Relaxed point defects in YCu3I6 (Pmn21)

Each is one defect in a periodic cell, named by the atoms that it adds and removes. Nearby atoms may have rearranged, and its site needn't be the most stable one. Unless it was free, the lattice is the bulk crystal's, which may come from another functional.

One I vacancy (Cu18I35Y6, charge +1), loosely relaxed in r2SCAN+rVV10:
59
Lattice="0 7.4285 -6.9363 12.553 0 -6.9363 0 -7.4285 -13.8726" pbc="T T T"
Cu 10.636 0.753 -25.263
I 6.305 0.81 -22.684
I 8.451 -3.047 -22.597
I 10.512 0.497 -22.632
Cu 4.706 -0.863 -21.614
Cu 7.536 -0.973 -21.41
Y 12.395 -5.724 -21.129
I 0.002 -0.7 -19.258
I 10.59 -4.236 -19.231
I 10.394 3.121 -19.19
I 6.309 -4.258 -19.093
I 8.501 -0.54 -19.102
I 4.261 -0.385 -19.126
Cu 10.923 0.857 -18.154
Cu 2.035 -0.114 -17.947
Y 6.348 -1.796 -17.362
Cu 11.232 -4.787 -16.791
I 0.081 -3.17 -15.67
I 8.505 -3.141 -15.702
I 4.135 -3.041 -15.69
I 6.366 0.77 -15.688
I 8.447 4.328 -15.683
I 12.534 4.27 -15.695
I 2.249 -6.798 -15.596
I 10.42 0.548 -15.649
I 2.32 0.659 -15.602
Cu 8.122 -0.814 -14.717
Cu 4.589 -0.747 -14.658
Cu 6.322 -2.821 -14.365
Cu 6.244 4.507 -14.378
Y 0.056 1.883 -13.924
I 0.075 -0.721 -12.268
I 6.254 -4.201 -12.236
I 8.468 -0.517 -12.187
I 2.229 3.16 -12.231
I 6.299 3.206 -12.201
I 10.393 3.18 -12.233
I 8.433 6.943 -12.175
I 4.112 -0.506 -12.147
Cu 10.753 0.834 -11.335
Cu 1.8 0.858 -11.226
Cu 0.037 2.977 -10.944
Y 6.28 -1.794 -10.463
Y 6.267 5.621 -10.459
I 0.122 -3.115 -8.761
I 4.095 -3.098 -8.789
I 10.267 0.521 -8.789
I 6.245 0.783 -8.751
I 4.044 4.353 -8.778
I 2.185 0.566 -8.692
Cu 4.505 -0.806 -7.751
Cu 7.903 -0.842 -7.722
Cu 6.216 4.217 -7.504
Y 0.016 1.855 -7.004
I 0.036 -0.691 -5.272
I 2.197 3.177 -5.307
I 4.101 -0.508 -5.22
Cu 1.806 0.867 -4.276
Cu 0.02 2.911 -3.977

One I vacancy (Cu18I35Y6, charge -1), relaxed in r2SCAN+rVV10:
59
Lattice="0 7.4285 -6.9363 12.553 0 -6.9363 0 -7.4285 -13.8726" pbc="T T T"
Cu 10.846 0.791 -25.037
I 6.346 0.743 -22.566
I 10.48 0.47 -22.503
Cu 4.534 -0.795 -21.601
Cu 8.133 -0.811 -21.563
Cu 6.298 -2.825 -21.311
I 10.401 -4.354 -19.162
I 0.022 -0.78 -19.167
I 10.327 3.203 -19.174
I 6.311 -4.161 -19.145
I 8.706 -0.587 -19.058
I 4.174 -0.49 -19.063
Cu 11.387 0.584 -18.244
Cu 1.74 0.803 -18.098
Cu 12.552 2.716 -17.828
Y 6.397 -1.74 -17.403
I 4.155 -3.072 -15.773
I 8.378 4.369 -15.766
I 0.02 -3.268 -15.687
I 8.474 -3.107 -15.678
I 10.363 0.503 -15.671
I 12.535 4.183 -15.716
I 2.108 0.488 -15.567
I 6.265 0.752 -15.638
Cu 8.105 -0.776 -14.681
Cu 4.457 -0.786 -14.635
Cu 6.29 -2.783 -14.375
Cu 6.242 4.617 -14.375
Y 12.541 1.75 -13.993
Y 0.011 -5.655 -13.904
Y 0.008 1.87 -13.736
I 10.373 3.091 -12.267
I 2.162 -4.34 -12.233
I 6.224 -4.16 -12.232
I 12.532 -0.763 -12.202
I 2.224 3.214 -12.222
I 6.292 3.263 -12.211
I 8.465 6.917 -12.152
I 3.829 -0.59 -12.133
I 8.36 -0.47 -12.13
Cu 1.187 0.588 -11.311
Cu 10.771 0.798 -11.217
Cu 0.006 -4.534 -10.879
Cu 12.547 2.834 -10.936
Y 6.142 -1.751 -10.483
Y 6.292 5.645 -10.44
I 4.112 4.335 -8.761
I 8.47 4.313 -8.771
I 0.002 -3.201 -8.74
I 4.066 -3.115 -8.747
I 2.168 0.491 -8.738
I 10.378 0.517 -8.677
I 6.217 0.772 -8.744
Cu 8.012 -0.775 -7.751
Cu 4.426 -0.785 -7.745
I 2.17 3.084 -5.332
I 4.131 -0.477 -5.192
Cu 1.748 0.79 -4.281
I 2.206 0.527 -1.743

One Y vacancy (Cu18I36Y5, charge -3), loosely relaxed in r2SCAN+rVV10:
59
Lattice="0 7.4285 -6.9363 12.553 0 -6.9363 0 -7.4285 -13.8726" pbc="T T T"
Cu 10.977 0.879 -25.154
I 6.315 0.743 -22.658
I 10.382 0.504 -22.564
I 12.55 -3.3 -22.476
Cu 4.381 -0.753 -21.783
Cu 8.1 -0.788 -21.626
Cu 6.233 -2.738 -21.312
I 6.212 -4.211 -19.203
I 4.152 -0.536 -19.166
I 10.394 3.072 -19.156
I 10.29 -4.289 -19.055
I 0.009 -0.839 -19.105
I 12.551 -0.823 -19.137
I 8.421 -0.506 -19.076
Cu 1.597 0.883 -18.231
Cu 10.81 0.755 -18.143
Y 6.201 -1.821 -17.42
I 4.045 -3.123 -15.696
I 8.416 -3.11 -15.744
I 6.249 0.747 -15.707
I 8.47 4.281 -15.743
I 2.194 0.515 -15.628
I 10.389 0.491 -15.607
I 2.195 -6.886 -15.524
Cu 4.444 -0.801 -14.71
Cu 7.993 -0.835 -14.693
Cu 6.239 -2.848 -14.416
Cu 6.356 4.705 -14.337
Y 0.005 1.725 -13.956
Y 12.544 1.794 -13.814
I 6.317 -4.205 -12.254
I 6.294 3.19 -12.264
I 4.131 -0.503 -12.153
I 8.437 -0.541 -12.183
I 2.173 3.055 -12.208
I 10.373 3.075 -12.212
I 8.41 6.868 -12.229
I 2.279 -4.272 -12.101
Cu 1.732 0.744 -11.186
Cu 0.005 -4.476 -11.066
Cu 10.856 0.859 -11.031
Cu 0.003 2.8 -10.868
Y 6.294 -1.81 -10.451
Y 6.327 5.619 -10.469
I 6.264 0.752 -8.782
I 4.112 4.284 -8.827
I 0.005 -3.253 -8.682
I 4.163 -3.124 -8.74
I 2.135 0.461 -8.656
I 0.009 4.167 -8.721
I 8.449 4.307 -8.721
I 10.371 0.545 -8.587
Cu 8.192 -0.749 -7.896
Cu 4.552 -0.815 -7.732
I 2.176 3.077 -5.288
I 0.001 -0.738 -5.207
I 4.113 -0.547 -5.224
Cu 1.716 0.853 -4.105
Cu 0.003 3.119 -3.904

One Y vacancy (Cu18I36Y5, charge -2, atomic moments summing to 0.8 μB), loosely relaxed in r2SCAN+rVV10:
59
Lattice="0 7.4285 -6.9363 12.553 0 -6.9363 0 -7.4285 -13.8726" pbc="T T T"
I 12.552 -0.723 -25.905
I 6.309 0.737 -22.645
I 10.363 0.479 -22.532
Cu 4.366 -0.739 -21.769
Cu 8.084 -0.801 -21.614
Cu 6.249 -2.761 -21.332
I 6.234 -4.165 -19.187
I 4.096 -0.538 -19.151
I 10.389 3.08 -19.162
I 10.281 -4.262 -19.081
I 12.542 -0.81 -19.128
I 8.404 -0.489 -19.065
Cu 10.697 -6.597 -18.246
Cu 1.85 0.835 -18.248
Cu 12.534 -4.675 -18.075
Cu 10.799 0.772 -18.132
Cu 12.55 2.819 -17.807
Y 6.215 -1.792 -17.389
I 4.062 -3.112 -15.699
I 8.419 -3.113 -15.736
I 6.259 0.758 -15.69
I 8.465 4.287 -15.738
I 2.183 -6.873 -15.558
I 2.222 0.519 -15.608
I 10.386 0.5 -15.595
I 0.039 -3.359 -15.467
Cu 4.473 -0.802 -14.688
Cu 8.009 -0.83 -14.688
Cu 6.251 -2.849 -14.401
Cu 6.335 4.69 -14.365
Y 0.004 1.731 -13.932
Y 12.55 1.795 -13.835
I 6.315 3.237 -12.251
I 2.213 -4.268 -12.19
I 6.277 -4.203 -12.241
I 8.444 -0.537 -12.176
I 2.169 3.068 -12.208
I 10.422 3.103 -12.175
I 8.45 6.887 -12.219
I 4.122 -0.508 -12.139
Cu 1.737 0.759 -11.187
Cu 10.828 0.823 -11.067
Y 6.295 -1.803 -10.456
Y 6.321 5.63 -10.462
I -0.001 -3.334 -8.78
I 4.14 -3.12 -8.761
I 6.267 0.753 -8.776
I 4.112 4.302 -8.818
I 2.149 0.482 -8.657
I 0.004 4.189 -8.723
I 8.464 4.309 -8.74
I 10.383 0.546 -8.595
Cu 8.186 -0.749 -7.9
Cu 4.532 -0.811 -7.752
I 2.165 3.095 -5.296
I 0.006 -0.74 -5.234
I 4.137 -0.53 -5.232
Cu 1.77 0.818 -4.166
Cu 0.036 3.094 -3.853

One Cu vacancy (Cu17I36Y6, charge -1), loosely relaxed in r2SCAN+rVV10:
59
Lattice="0 7.4285 -6.9363 12.553 0 -6.9363 0 -7.4285 -13.8726" pbc="T T T"
Cu 10.864 0.832 -25.088
I 6.291 0.762 -22.657
I 12.547 -3.234 -22.587
I 10.389 0.533 -22.561
Cu 4.554 -0.82 -21.632
Cu 8.051 -0.783 -21.62
Cu 6.275 -2.847 -21.271
I 10.318 -4.326 -19.173
I 0.016 -0.718 -19.16
I 10.392 3.073 -19.175
I 6.265 -4.238 -19.139
I 4.159 -0.536 -19.124
I 8.467 -0.532 -19.087
Cu 10.81 0.778 -18.145
Cu 12.492 -4.307 -17.885
Y 6.251 -1.809 -17.411
I 4.084 -3.098 -15.699
I 8.43 -3.11 -15.695
I 2.191 0.528 -15.652
I 6.262 0.729 -15.694
I 12.547 4.201 -15.674
I 8.456 4.304 -15.707
I 12.527 -3.193 -15.612
I 10.374 0.527 -15.609
Cu 4.411 -0.765 -14.682
Cu 8.034 -0.806 -14.679
Cu 6.244 -2.814 -14.367
Cu 6.282 4.562 -14.372
Y 0.078 1.744 -13.948
Y 12.547 1.804 -13.901
Y 0.023 -5.642 -13.836
I 6.268 -4.2 -12.221
I 0.026 -0.782 -12.195
I 12.549 -0.761 -12.217
I 2.185 3.115 -12.201
I 10.372 3.106 -12.224
I 6.286 3.22 -12.205
I 8.444 6.88 -12.16
I 2.134 -4.436 -12.147
I 4.123 -0.507 -12.117
I 8.452 -0.527 -12.148
Cu 1.775 0.798 -11.201
Cu 10.797 0.809 -11.205
Cu 0 2.842 -10.895
Y 6.273 -1.815 -10.449
Y 6.285 5.629 -10.45
I 4.098 -3.113 -8.761
I 4.119 4.303 -8.78
I 8.448 4.327 -8.752
I 2.181 0.519 -8.665
I 10.382 0.53 -8.682
I 6.284 0.746 -8.748
Cu 8.061 -0.815 -7.754
Cu 4.525 -0.815 -7.74
I 2.174 3.109 -5.299
I 4.1 -0.53 -5.212
Cu 1.745 0.814 -4.262
Cu 0 2.9 -3.961
I 2.181 0.519 -1.751

One interstitial I atom (Cu18I37Y6, charge +1), loosely relaxed in r2SCAN+rVV10:
61
Lattice="0 7.4285 -6.9363 12.553 0 -6.9363 0 -7.4285 -13.8726" pbc="T T T"
I 12.548 -0.796 -26.15
Cu 10.8 0.744 -25.111
I 12.525 -3.219 -22.628
I 8.51 -3.094 -22.595
I 10.399 0.55 -22.553
I 6.291 0.723 -22.61
Cu 4.529 -0.849 -21.659
Cu 8.038 -0.813 -21.571
Cu 6.298 -2.926 -21.323
I 10.486 3.208 -19.338
I 6.302 -4.242 -19.152
I 10.423 -4.322 -19.12
I 4.091 -0.588 -19.128
I 12.489 -0.808 -19.02
I 8.435 -0.543 -19.031
Cu 1.835 0.7 -18.232
Cu 10.693 0.914 -18.238
Y 6.195 -1.866 -17.389
I 3.952 -3.189 -15.797
I 2.147 0.384 -15.652
I 6.133 0.706 -15.695
I 9.993 1.137 -15.706
I 8.568 4.407 -15.725
I 8.204 -3.225 -15.611
I 11.37 -1.429 -15.532
Cu 4.457 -0.944 -14.664
Cu 7.515 -1.031 -14.515
Cu 5.984 -3.136 -14.309
Cu 6.468 4.605 -14.279
Y 0.012 -5.659 -13.982
Y 0.058 1.564 -13.821
I 2.27 -4.406 -12.332
I 10.441 3.12 -12.255
I 8.488 -0.553 -12.214
I 2.244 2.971 -12.232
I 6.384 3.179 -12.182
I 6.293 -4.297 -12.1
I 4.071 -0.657 -12.134
I 8.478 6.917 -12.14
Cu 10.835 0.845 -11.216
Cu 1.777 0.715 -11.141
Cu 0.085 -4.794 -11.049
Cu 0.033 2.9 -10.947
Y 6.331 -1.799 -10.455
Y 6.329 5.594 -10.429
I 0.644 -3.618 -8.855
I 6.317 0.774 -8.8
I 4.135 4.276 -8.793
I 4.285 -3.136 -8.659
I 10.36 0.549 -8.704
I 0.086 4.153 -8.741
I 2.317 0.537 -8.634
Cu 4.662 -0.808 -7.689
Cu 8.08 -0.737 -7.733
Y 0.052 1.714 -6.966
I 2.213 3.115 -5.372
I 4.162 -0.536 -5.196
I 0.115 -0.732 -5.066
Cu 1.916 0.867 -4.247
Cu 0.072 2.894 -3.994
I 2.222 0.493 -1.732

One interstitial I atom (Cu18I37Y6, charge -1), loosely relaxed in r2SCAN+rVV10:
61
Lattice="0 7.4285 -6.9363 12.553 0 -6.9363 0 -7.4285 -13.8726" pbc="T T T"
I 12.455 -0.874 -26.074
Cu 10.781 0.774 -25.078
I 10.398 0.539 -22.551
I 6.285 0.884 -22.522
Cu 4.525 -0.762 -21.684
Cu 8.041 -0.771 -21.701
Cu 6.269 -2.867 -21.383
I 6.27 -4.335 -19.295
I 3.896 -0.821 -19.201
I 8.552 -0.751 -19.201
I 10.429 -4.314 -19.076
I 12.422 -0.877 -19.138
I 10.377 2.954 -19.106
Cu 1.689 0.594 -18.082
Cu 10.759 0.689 -18.049
Y 6.247 -1.897 -17.62
I 6.223 0.948 -16.74
I 8.397 -2.97 -15.788
I 4.16 -3.016 -15.746
I 2.198 -6.858 -15.589
I 0.019 -3.256 -15.568
I 2.193 0.449 -15.558
I 12.495 4.153 -15.634
I 8.358 4.28 -15.624
I 10.308 0.519 -15.533
Cu 4.657 -0.532 -15.188
Cu 7.857 -0.495 -15.241
Cu 6.288 -2.324 -14.317
Cu 6.283 4.744 -14.249
Y 0.028 -5.67 -13.804
Y 0.017 1.708 -13.825
Y 12.516 1.775 -13.798
I 6.287 0.147 -13.263
I 6.321 -4.084 -12.444
I 8.429 6.985 -12.152
I 2.236 -4.538 -12.087
I 2.219 2.936 -12.144
I 10.309 2.952 -12.091
I 6.262 3.444 -12.062
I 3.478 -1.147 -11.722
I 9.116 -1.117 -11.724
Cu 1.633 0.656 -11.083
Cu 10.971 0.661 -11.067
Cu 0.034 -4.634 -10.789
Cu 0.014 2.758 -10.837
Cu 12.515 2.774 -10.772
Y 6.299 -1.696 -10.667
Y 6.282 5.808 -10.388
I 6.284 0.781 -8.847
I 4.086 4.378 -8.835
I 8.457 4.362 -8.824
I 4.202 -3.14 -8.678
I 0.043 -3.283 -8.633
I 10.42 0.547 -8.528
I 2.132 0.572 -8.538
Cu 4.516 -0.771 -7.763
Cu 8.044 -0.781 -7.77
I 0.233 -0.812 -5.247
I 4.189 -0.376 -5.208
I 2.099 3.191 -5.23
Cu 1.841 0.87 -4.235

One interstitial Y atom (Cu18I36Y7, charge +3), relaxed in r2SCAN+rVV10:
61
Lattice="0 7.4285 -6.9363 12.553 0 -6.9363 0 -7.4285 -13.8726" pbc="T T T"
I 12.487 -0.744 -26.139
Cu 10.66 0.761 -25.115
I 6.28 0.734 -22.671
I 10.375 0.536 -22.566
Cu 4.748 -1.011 -21.579
Cu 8.146 -0.827 -21.644
Y 12.307 -5.614 -20.88
Y 12.551 1.826 -20.794
I 10.262 -4.299 -19.163
I 12.524 -0.775 -19.177
I 6.23 -4.243 -19.114
I 4.069 -0.595 -19.127
I 8.487 -0.477 -19.136
I 10.393 3.119 -19.107
Cu 10.905 0.85 -18.075
Cu 1.433 0.896 -18.019
Cu 12.177 -4.703 -17.542
Y 6.492 -1.811 -17.429
I 4.038 -3.058 -15.764
I 0.001 -3.219 -15.662
I 6.276 0.723 -15.742
I 8.41 4.305 -15.699
I 8.427 -3.17 -15.623
I 2.182 0.535 -15.615
I 10.353 0.479 -15.598
I 12.544 4.246 -15.62
Cu 8.026 -0.818 -14.676
Cu 4.504 -0.729 -14.652
Cu 6.216 -2.751 -14.321
Cu 6.244 4.517 -14.347
Y 12.515 1.792 -13.922
Y 4.173 -5.471 -13.847
I 6.255 3.039 -12.272
I 6.384 -4.271 -12.219
I 4.053 -0.645 -12.155
I 8.416 -0.583 -12.156
I 2.206 3.062 -12.2
I 10.329 3.1 -12.241
I 2.011 -4.243 -12.121
I 8.393 6.894 -12.142
Cu 1.666 0.798 -11.163
Cu 10.771 0.815 -11.24
Cu 0.034 2.966 -10.867
Cu 12.514 2.958 -10.947
Y 6.256 5.411 -10.591
Y 6.249 -1.692 -10.338
I 4.085 -3.121 -8.762
I 4.092 4.249 -8.777
I 8.485 4.32 -8.817
I 0.008 -3.17 -8.675
I 2.158 0.509 -8.661
I 10.297 0.49 -8.719
I 6.233 0.791 -8.671
Cu 4.459 -0.814 -7.73
Cu 7.975 -0.835 -7.73
Cu 6.326 4.257 -7.535
I 2.164 3.125 -5.289
I 0.002 -0.749 -5.222
I 4.095 -0.549 -5.184
Cu 1.807 0.807 -4.359
I 2.12 0.531 -1.712

One interstitial Y atom (Cu18I36Y7, charge +2, atomic moments summing to 0.6 μB), relaxed in r2SCAN+rVV10:
61
Lattice="0 7.4285 -6.9363 12.553 0 -6.9363 0 -7.4285 -13.8726" pbc="T T T"
I 12.529 -0.781 -26.088
Cu 10.692 0.776 -25.13
I 6.305 0.762 -22.669
I 10.371 0.514 -22.574
Cu 4.737 -0.954 -21.6
Cu 8.098 -0.84 -21.636
Cu 6.33 -3.081 -21.369
Y 12.548 1.814 -20.836
Y 12.441 -5.611 -20.746
I 10.174 -4.317 -19.229
I 12.523 -0.768 -19.179
I 6.208 -4.264 -19.126
I 4.094 -0.648 -19.115
I 8.481 -0.484 -19.129
I 10.384 3.108 -19.138
Cu 10.872 0.836 -18.093
Cu 1.31 1.014 -17.987
Cu 12.133 -4.618 -17.658
Y 6.461 -1.826 -17.432
I 4.033 -3.068 -15.781
I 6.273 0.713 -15.732
I 8.436 4.305 -15.716
I 0.023 -3.234 -15.617
I 8.443 -3.168 -15.645
I 12.523 -3.173 -15.639
I 2.19 0.543 -15.623
I 10.346 0.497 -15.602
I 12.537 4.212 -15.634
Cu 4.497 -0.763 -14.662
Cu 8.023 -0.831 -14.675
Cu 6.221 -2.802 -14.372
Cu 6.285 4.55 -14.348
Y 12.514 1.781 -13.906
Y 4.029 -5.521 -13.844
I 6.267 3.092 -12.255
I 6.344 -4.272 -12.249
I 12.543 -0.773 -12.191
I 4.07 -0.609 -12.156
I 8.423 -0.576 -12.152
I 2.191 3.069 -12.219
I 10.351 3.076 -12.203
I 8.42 6.874 -12.157
I 2.077 -4.169 -12.039
Cu 1.677 0.8 -11.175
Cu 10.809 0.795 -11.17
Cu 0.019 2.929 -10.885
Cu 12.535 2.94 -10.896
Y 6.272 5.475 -10.549
Y 6.257 -1.728 -10.364
I 4.102 4.273 -8.773
I 8.485 4.306 -8.806
I 4.104 -3.12 -8.737
I 2.161 0.516 -8.666
I 10.353 0.509 -8.658
I 6.256 0.774 -8.697
Cu 8.051 -0.809 -7.765
Cu 4.479 -0.803 -7.736
I 2.161 3.099 -5.287
I 4.099 -0.544 -5.194
Cu 1.785 0.781 -4.35
I 2.03 0.454 -1.744

One interstitial Cu atom (Cu19I36Y6, charge +1), loosely relaxed in r2SCAN+rVV10:
61
Lattice="0 7.4285 -6.9363 12.553 0 -6.9363 0 -7.4285 -13.8726" pbc="T T T"
Cu 10.807 0.791 -25.088
I 10.38 0.52 -22.56
I 6.279 0.735 -22.643
Cu 4.521 -0.816 -21.63
Cu 8.044 -0.81 -21.629
Cu 6.278 -2.877 -21.308
Y 12.522 1.81 -20.845
I 6.297 -4.293 -19.187
I 10.379 -4.339 -19.166
I 0.007 -0.769 -19.16
I 12.527 -0.773 -19.175
I 10.322 3.099 -19.19
I 4.115 -0.537 -19.092
I 8.443 -0.539 -19.09
Cu 1.757 0.786 -18.156
Cu 10.79 0.811 -18.16
Cu 12.549 -4.545 -17.834
Cu 12.47 3.026 -17.849
Y 6.277 -1.904 -17.489
I 6.274 0.73 -15.759
I 12.549 -3.216 -15.658
I 4.116 -3.139 -15.73
I 8.446 -3.123 -15.732
I 8.461 4.277 -15.666
I 0.025 -3.169 -15.623
I 2.167 0.535 -15.614
I 10.392 0.552 -15.616
I 12.537 4.248 -15.635
Cu 4.351 -0.794 -14.774
Cu 8.21 -0.78 -14.763
Cu 6.281 -2.881 -14.374
Cu 6.274 4.495 -14.34
Y 0.008 -5.626 -13.909
Cu 6.272 -0.308 -13.304
I 2.183 -4.337 -12.212
I 6.262 -4.233 -12.215
I 2.139 3.079 -12.192
I 6.28 3.132 -12.191
I 10.412 3.1 -12.165
I 8.451 6.871 -12.157
I 4.037 -0.624 -12.129
I 8.505 -0.613 -12.121
Cu 1.474 0.899 -11.077
Cu 11.087 0.923 -11.061
Y 6.269 -1.9 -10.39
Y 6.279 5.601 -10.443
I 6.266 0.703 -8.793
I 4.098 4.304 -8.764
I 8.46 4.306 -8.754
I 4.089 -3.158 -8.73
I 2.173 0.502 -8.664
I 10.371 0.511 -8.659
Cu 4.549 -0.859 -7.724
Cu 7.995 -0.852 -7.73
Y 0.028 1.828 -6.946
I 0 -0.771 -5.297
I 2.243 3.089 -5.306
I 4.095 -0.561 -5.214
Cu 1.741 0.811 -4.266
Cu 0.096 3.043 -3.963
I 2.186 0.527 -1.747

I in place of one Y atom (Cu18I37Y5, charge +2, atomic moments summing to 3.4 μB), loosely relaxed in r2SCAN+rVV10:
60
Lattice="0 7.4285 -6.9363 12.553 0 -6.9363 0 -7.4285 -13.8726" pbc="T T T"
Cu 10.574 0.683 -25.188
I 12.177 -2.494 -22.622
I 6.276 0.642 -22.611
I 10.331 0.586 -22.577
Cu 4.558 -0.979 -21.617
Cu 8.089 -0.877 -21.613
Cu 6.315 -2.993 -21.229
Y 12.552 1.762 -20.812
I 0.005 -0.652 -19.178
I 10.425 -4.384 -19.137
I 6.329 -4.339 -19.083
I 4.127 -0.648 -19.089
I 8.485 -0.623 -19.082
I 10.347 3.043 -19.144
Cu 1.97 0.657 -18.18
Cu 10.727 0.736 -18.121
Cu 12.48 -3.929 -17.837
Cu 12.517 2.875 -17.821
Y 6.325 -1.894 -17.355
I 8.489 -3.176 -15.668
I 6.293 0.703 -15.709
I 8.411 4.239 -15.704
I 4.136 -3.128 -15.636
I 10.381 0.468 -15.575
I 2.216 0.555 -15.59
I 12.445 4.125 -15.615
I 0.832 -5.027 -15.301
Cu 4.491 -0.791 -14.658
Cu 8.089 -0.839 -14.727
Cu 6.261 4.513 -14.373
Cu 6.331 -2.906 -14.322
Y 12.52 1.777 -13.838
I 6.247 -4.325 -12.207
I 8.36 -0.563 -12.179
I 2.152 3.084 -12.165
I 6.254 3.138 -12.229
I 8.444 6.751 -12.163
I 0.007 -0.778 -12.141
I 12.485 -0.696 -12.088
I 4.081 -0.535 -12.128
I 10.388 3.049 -12.099
I 2.167 -4.344 -11.921
Cu 12.464 4.383 -11.253
Cu 1.809 0.758 -11.164
Cu 10.473 0.638 -11.096
Y 6.216 -1.912 -10.489
Y 6.282 5.498 -10.414
I 6.266 0.652 -8.756
I 4.073 -3.182 -8.735
I 4.17 4.097 -8.711
I 8.447 4.224 -8.73
I 2.165 0.506 -8.617
I 10.223 0.513 -8.603
I 0.007 -3.091 -8.537
Cu 4.412 -0.834 -7.804
Cu 8.147 -0.829 -7.826
I 4.181 -0.565 -5.251
I 2.079 3.076 -5.099
Cu 2 0.605 -4.276
I 2.2 -0.156 -1.797

I in place of one Y atom (Cu18I37Y5, charge -2), loosely relaxed in r2SCAN+rVV10:
60
Lattice="0 7.4285 -6.9363 12.553 0 -6.9363 0 -7.4285 -13.8726" pbc="T T T"
I 12.549 -0.161 -26.281
I 12.548 -2.081 -23.986
I 6.284 0.651 -22.628
I 8.543 -3.146 -22.545
I 10.293 0.709 -22.477
I 12.547 -4.251 -22.108
Cu 4.47 -0.944 -21.676
Cu 8.064 -0.837 -21.564
Cu 6.327 -2.839 -21.233
Y 12.547 1.849 -20.805
I 12.542 -0.771 -19.208
I 6.23 -4.271 -19.113
I 4.083 -0.59 -19.105
I 10.235 -4.036 -18.977
I 8.363 -0.479 -19.031
I 10.378 3.076 -19.049
Cu 10.799 0.733 -18.104
Cu 10.898 -6.225 -17.999
Cu 1.665 1.205 -18.026
Cu 12.539 -4.16 -17.947
Y 6.177 -1.852 -17.393
I 8.333 -3.174 -15.691
I 3.969 -3.12 -15.692
I 6.228 0.707 -15.696
I 8.411 4.114 -15.706
I 10.364 0.397 -15.592
I 2.249 0.71 -15.552
I 12.536 -3.157 -15.537
Cu 4.447 -0.832 -14.659
Cu 7.869 -0.919 -14.645
Cu 6.148 -2.93 -14.368
Cu 6.334 4.587 -14.262
Y 12.551 1.613 -13.84
I 6.251 -4.276 -12.211
I 8.407 -0.691 -12.158
I 10.358 2.833 -12.165
I 6.335 3.11 -12.17
I 4.161 -0.489 -12.112
I 2.175 3.073 -12.114
I 8.465 6.786 -12.146
I 2.289 -4.01 -12.041
Cu 1.751 0.726 -11.183
Cu 10.695 0.515 -11.107
Cu 0.001 2.793 -10.781
Y 6.259 -1.913 -10.394
Y 6.378 5.518 -10.413
I 4.224 4.114 -8.764
I 4.141 -3.19 -8.674
I 2.174 0.394 -8.66
I 6.313 0.661 -8.746
I 10.313 0.236 -8.632
I 0.014 4.085 -8.592
Cu 8.125 -0.946 -7.788
Cu 4.621 -0.896 -7.697
I 0.016 -0.91 -5.22
I 4.182 -0.681 -5.19
I 2.206 2.834 -5.246
Cu 1.895 0.519 -4.164
Cu 0.015 2.719 -3.889
I 2.268 0.244 -1.687

I in place of one Y atom (Cu18I37Y5, charge -4), loosely relaxed in r2SCAN+rVV10:
60
Lattice="0 7.4285 -6.9363 12.553 0 -6.9363 0 -7.4285 -13.8726" pbc="T T T"
I 6.595 0.755 -22.71
I 8.514 -3.099 -22.61
I 12.477 -4.092 -22.534
I 10.297 0.733 -22.294
Cu 4.655 -0.695 -21.792
Cu 8.227 -0.812 -21.531
Cu 6.318 -2.697 -21.311
I 6.233 -4.169 -19.196
I 4.152 -0.479 -19.24
Cu 11.562 -6.673 -19.139
I 12.538 -0.814 -19.108
Cu 1.482 0.701 -19.065
I 10.374 3.115 -19.093
I 10.298 -4.502 -19.007
I 8.441 -0.533 -18.982
Cu 10.749 0.749 -18.108
Cu 12.538 2.608 -17.839
I 0.158 -0.973 -17.491
Y 6.163 -1.769 -17.426
I 3.047 -6.405 -16.038
I 8.366 -3.132 -15.8
I 6.341 0.827 -15.768
I 3.993 -2.914 -15.675
I 12.499 3.935 -15.712
I 8.396 4.269 -15.739
I 10.395 0.415 -15.546
I 2.458 0.891 -15.354
Cu 8.013 -0.831 -14.79
Cu 4.535 -0.636 -14.641
Cu 6.219 -2.75 -14.417
Cu 6.28 4.66 -14.282
Y 0.049 1.771 -13.88
Y 12.52 1.767 -13.703
I 6.304 -4.172 -12.288
I 8.337 -0.564 -12.265
I 10.323 3.224 -12.32
I 8.449 6.798 -12.303
I 6.298 3.129 -12.215
I 2.308 -4.339 -12.107
I 4.078 -0.573 -12.08
I 2.204 3.102 -12.064
Cu 10.454 0.909 -11.24
Cu 0.054 -4.617 -11.053
Cu 1.761 0.727 -11.129
Y 6.384 5.636 -10.508
Y 6.251 -1.809 -10.428
I 4.148 -3.236 -8.813
I 5.976 0.78 -8.847
I 9.733 0.789 -8.828
I 4.158 4.368 -8.816
I 0.006 -3.29 -8.726
I 2.013 0.323 -8.58
Cu 7.865 -0.772 -7.901
Cu 4.493 -0.958 -7.774
I 0.249 7.067 -7.233
I 2.182 3.189 -5.433
I 4.205 -0.652 -5.299
I 0.026 -0.478 -4.781
Cu 0.001 3.942 -4.238
Cu 0.903 1.679 -3.461
